Relaxed crystal structures

CaCd2 (Imma), relaxed in r2SCAN:
{"group": "Imma", "cell": {"a": 4.944, "b": 7.456, "c": 8.464}, "sites": [["Ca", "4e", 0, 0.25, 0.0354], ["Cd", "8h", 0, 0.0419, 0.6655]]}

CaCdH (P4/nmm), relaxed in r2SCAN:
{"group": "P4/nmm", "origin": 2, "cell": {"a": 3.777, "c": 8.167}, "sites": [["Ca", "2c", 0.25, 0.25, 0.1539], ["Cd", "2c", 0.25, 0.25, 0.5858], ["H", "2a", 0.75, 0.25, 0]]}

CaCdH (Cmcm), relaxed in r2SCAN:
{"group": "Cmcm", "cell": {"a": 3.685, "b": 16.683, "c": 4.008}, "sites": [["Ca", "4c", 0, 0.3237, 0.25], ["Cd", "4c", 0, 0.0585, 0.25], ["H", "4c", 0, 0.7462, 0.25]]}

Ca4Cd3H (I-4m2), relaxed in r2SCAN:
{"group": "I-4m2", "cell": {"a": 3.864, "c": 27.69}, "sites": [["Cd", "2a", 0, 0, 0], ["Cd", "4e", 0, 0, 0.1349], ["Ca", "4e", 0, 0, 0.4322], ["Ca", "4e", 0, 0, 0.2962], ["H", "2c", 0, 0.5, 0.25]]}

Ca4PdCd3 (P4/mmm), relaxed in r2SCAN:
{"group": "P4/mmm", "cell": {"a": 3.699, "c": 15.249}, "sites": [["Pd", "1a", 0, 0, 0], ["Cd", "2g", 0, 0, 0.2395], ["Cd", "1b", 0, 0, 0.5], ["Ca", "2h", 0.5, 0.5, 0.1095], ["Ca", "2h", 0.5, 0.5, 0.37]]}

NaCa3Cd4 (P4/mmm), relaxed in r2SCAN:
{"group": "P4/mmm", "cell": {"a": 3.814, "c": 14.971}, "sites": [["Na", "1a", 0, 0, 0], ["Ca", "2g", 0, 0, 0.2453], ["Ca", "1b", 0, 0, 0.5], ["Cd", "2h", 0.5, 0.5, 0.1147], ["Cd", "2h", 0.5, 0.5, 0.3735]]}

Ca3Cd4 (I4/mmm), relaxed in PBE:
{"group": "I4/mmm", "cell": {"a": 3.825, "c": 26.279}, "sites": [["Ca", "2a", 0, 0, 0], ["Ca", "4e", 0, 0, 0.1467], ["Cd", "4e", 0, 0, 0.4264], ["Cd", "4e", 0, 0, 0.2801]]}

Ca4Cd3 (I4/mmm), relaxed in r2SCAN:
{"group": "I4/mmm", "cell": {"a": 3.836, "c": 28.513}, "sites": [["Cd", "2a", 0, 0, 0], ["Cd", "4e", 0, 0, 0.1337], ["Ca", "4e", 0, 0, 0.4336], ["Ca", "4e", 0, 0, 0.3018]]}

Ca3Cd3H2 (P4mm), relaxed in r2SCAN:
{"group": "P4mm", "cell": {"a": 3.795, "c": 11.93}, "sites": [["H", "2c", 0.5, 0, 0], ["Ca", "1b", 0.5, 0.5, 0.103], ["Cd", "1a", 0, 0, 0.2818], ["Ca", "1b", 0.5, 0.5, 0.4342], ["Cd", "1a", 0, 0, 0.5952], ["Cd", "1b", 0.5, 0.5, 0.7206], ["Ca", "1a", 0, 0, 0.8929]]}

Ca4Cd3Bi (P4/mmm), relaxed in PBE:
{"group": "P4/mmm", "cell": {"a": 3.909, "c": 15.316}, "sites": [["Bi", "1a", 0, 0, 0], ["Cd", "2g", 0, 0, 0.2564], ["Cd", "1b", 0, 0, 0.5], ["Ca", "2h", 0.5, 0.5, 0.1273], ["Ca", "2h", 0.5, 0.5, 0.376]]}

CaCdN (P4/nmm), relaxed in PBE:
{"group": "P4/nmm", "origin": 2, "cell": {"a": 3.518, "c": 8.72}, "sites": [["Ca", "2c", 0.25, 0.25, 0.8689], ["N", "2c", 0.25, 0.25, 0.15], ["Cd", "2c", 0.25, 0.25, 0.3965]]}

CaCdN (P4/nmm), relaxed in r2SCAN:
{"group": "P4/nmm", "origin": 2, "cell": {"a": 3.492, "c": 8.634}, "sites": [["Ca", "2c", 0.25, 0.25, 0.8683], ["N", "2c", 0.25, 0.25, 0.1515], ["Cd", "2c", 0.25, 0.25, 0.3983]]}

CaCd2N (P4/nmm), relaxed in PBE:
{"group": "P4/nmm", "origin": 2, "cell": {"a": 3.618, "c": 11.692}, "sites": [["Ca", "2c", 0.25, 0.25, 0.9049], ["N", "2c", 0.25, 0.25, 0.1091], ["Cd", "2c", 0.25, 0.25, 0.2896], ["Cd", "2c", 0.25, 0.25, 0.5732]]}

Ca2Cd2N (P-3m1), relaxed in PBE:
{"group": "P-3m1", "cell": {"a": 3.552, "c": 10.678}, "sites": [["N", "1a", 0, 0, 0], ["Ca", "2d", "1/3", "2/3", 0.118], ["Cd", "2d", "1/3", "2/3", 0.6133]]}

Ca3Cd2N (P-3m1), relaxed in r2SCAN:
{"group": "P-3m1", "cell": {"a": 3.589, "c": 13.544}, "sites": [["N", "1a", 0, 0, 0], ["Ca", "2d", "1/3", "2/3", 0.0918], ["Cd", "2d", "1/3", "2/3", 0.6933], ["Ca", "1b", 0, 0, 0.5]]}

Ca2Cd2N (R-3m), relaxed in r2SCAN:
{"group": "R-3m", "cell": {"a": 3.538, "c": 31.383}, "sites": [["N", "3a", 0, 0, 0], ["Ca", "6c", 0, 0, 0.3733], ["Cd", "6c", 0, 0, 0.2031]]}
